Relaxed structures: CsNa2CuO2

One point defect at a time was put into CsNa2CuO2: Na vacancy; Cu vacancy; Cs vacancy. The perfect cell has 30 atoms. Its lattice was held, and the atoms relaxed.

CsNa2CuO2 (I4/mmm), relaxed in r2SCAN:
{"group": "I4/mmm", "cell": {"a": 4.607, "c": 9.975}, "sites": [["Cs", "2a", 0, 0, 0], ["Cu", "2b", 0, 0, 0.5], ["Na", "4d", 0, 0.5, 0.25], ["O", "4e", 0, 0, 0.3198]]}

CsNa2CuO2 (I4/mmm), relaxed in r2SCAN+D4:
{"group": "I4/mmm", "cell": {"a": 4.593, "c": 9.943}, "sites": [["Cs", "2a", 0, 0, 0], ["Cu", "2b", 0, 0, 0.5], ["Na", "4d", 0, 0.5, 0.25], ["O", "4e", 0, 0, 0.3194]]}

A neutral Na vacancy in CsNa2CuO2 (I4/mmm), 30-atom cell, spin-polarized, relaxed in r2SCAN:
{"group": "I-4", "cell": {"a": 10.302, "c": 9.975}, "sites": [["Cs", "2a", 0, 0, 0], ["Cs", "8g", 0.0887, 0.3331, 0.4523], ["Cu", "2b", 0, 0, 0.5], ["Cu", "8g", 0.1128, 0.2883, 0.9912], ["Na", "2d", 0, 0.5, 0.75], ["Na", "8g", 0.0936, 0.7948, 0.7482], ["Na", "8g", 0.1109, 0.8102, 0.2655], ["O", "4e", 0, 0, 0.322], ["O", "8g", 0.102, 0.3025, 0.8145], ["O", "8g", 0.1077, 0.2821, 0.1689]]}

A neutral Na vacancy in CsNa2CuO2 (I4/mmm), 30-atom cell, spin-polarized, relaxed in PBEsol:
{"group": "I-4", "cell": {"a": 10.321, "c": 9.842}, "sites": [["Cs", "2a", 0, 0, 0], ["Cs", "8g", 0.0893, 0.3336, 0.4523], ["Cu", "2b", 0, 0, 0.5], ["Cu", "8g", 0.1119, 0.2887, 0.9927], ["Na", "2d", 0, 0.5, 0.75], ["Na", "8g", 0.094, 0.7944, 0.7477], ["Na", "8g", 0.1114, 0.8106, 0.2662], ["O", "4e", 0, 0, 0.32], ["O", "8g", 0.1016, 0.3025, 0.8139], ["O", "8g", 0.1064, 0.2834, 0.1724]]}

A neutral Na vacancy in CsNa2CuO2 (I4/mmm), 30-atom cell, spin-polarized, relaxed in r2SCAN+D4:
{"group": "I-4", "cell": {"a": 10.271, "c": 9.943}, "sites": [["Cs", "2a", 0, 0, 0], ["Cs", "8g", 0.0888, 0.3323, 0.4542], ["Cu", "2b", 0, 0, 0.5], ["Cu", "8g", 0.1125, 0.2883, 0.9913], ["Na", "2d", 0, 0.5, 0.75], ["Na", "8g", 0.0934, 0.7952, 0.7482], ["Na", "8g", 0.1101, 0.809, 0.2647], ["O", "4e", 0, 0, 0.3216], ["O", "8g", 0.1023, 0.3025, 0.814], ["O", "8g", 0.1064, 0.2819, 0.1695]]}

A neutral Cu vacancy in CsNa2CuO2 (I4/mmm), 30-atom cell, spin-polarized, relaxed in r2SCAN:
{"group": "I4/m", "cell": {"a": 10.302, "c": 9.975}, "sites": [["Cs", "2a", 0, 0, 0], ["Cs", "8h", 0.0824, 0.2433, 0.5], ["Cu", "8h", 0.095, 0.3058, 0], ["Na", "4d", 0, 0.5, 0.25], ["Na", "16i", 0.0988, 0.7973, 0.2323], ["O", "4e", 0, 0, 0.3077], ["O", "16i", 0.1043, 0.3039, 0.1778]]}

A neutral Cu vacancy in CsNa2CuO2 (I4/mmm), 30-atom cell, spin-polarized, relaxed in PBEsol:
{"group": "I4/m", "cell": {"a": 10.321, "c": 9.842}, "sites": [["Cs", "2a", 0, 0, 0], ["Cs", "8h", 0.0804, 0.2402, 0.5], ["Cu", "8h", 0.097, 0.3051, 0], ["Na", "4d", 0, 0.5, 0.25], ["Na", "16i", 0.0993, 0.7965, 0.2305], ["O", "4e", 0, 0, 0.3083], ["O", "16i", 0.1043, 0.3036, 0.1799]]}

A neutral Cu vacancy in CsNa2CuO2 (I4/mmm), 30-atom cell, spin-polarized, relaxed in r2SCAN+D4:
{"group": "I4/m", "cell": {"a": 10.271, "c": 9.943}, "sites": [["Cs", "2a", 0, 0, 0], ["Cs", "8h", 0.0826, 0.2434, 0.5], ["Cu", "8h", 0.0947, 0.3059, 0], ["Na", "4d", 0, 0.5, 0.25], ["Na", "16i", 0.0988, 0.7973, 0.2324], ["O", "4e", 0, 0, 0.3081], ["O", "16i", 0.1041, 0.3039, 0.1783]]}

A neutral Cs vacancy in CsNa2CuO2 (I4/mmm), 30-atom cell, spin-polarized, relaxed in r2SCAN:
{"group": "I4/m", "cell": {"a": 10.302, "c": 9.975}, "sites": [["Cs", "8h", 0.0936, 0.2954, 0.5], ["Cu", "2b", 0, 0, 0.5], ["Cu", "8h", 0.0985, 0.2945, 0], ["Na", "4d", 0, 0.5, 0.25], ["Na", "16i", 0.0961, 0.8089, 0.2317], ["O", "4e", 0, 0, 0.3221], ["O", "16i", 0.1026, 0.3036, 0.1784]]}

A neutral Cs vacancy in CsNa2CuO2 (I4/mmm), 30-atom cell, spin-polarized, relaxed in PBEsol:
{"group": "I4/m", "cell": {"a": 10.321, "c": 9.842}, "sites": [["Cs", "8h", 0.0943, 0.2939, 0.5], ["Cu", "2b", 0, 0, 0.5], ["Cu", "8h", 0.0992, 0.2972, 0], ["Na", "4d", 0, 0.5, 0.25], ["Na", "16i", 0.0958, 0.8088, 0.231], ["O", "4e", 0, 0, 0.3202], ["O", "16i", 0.103, 0.3037, 0.1805]]}

A neutral Cs vacancy in CsNa2CuO2 (I4/mmm), 30-atom cell, spin-polarized, relaxed in r2SCAN+D4:
{"group": "I4/m", "cell": {"a": 10.271, "c": 9.943}, "sites": [["Cs", "8h", 0.0935, 0.2955, 0.5], ["Cu", "2b", 0, 0, 0.5], ["Cu", "8h", 0.0985, 0.2942, 0], ["Na", "4d", 0, 0.5, 0.25], ["Na", "16i", 0.0961, 0.8088, 0.2316], ["O", "4e", 0, 0, 0.3216], ["O", "16i", 0.1027, 0.3036, 0.1788]]}
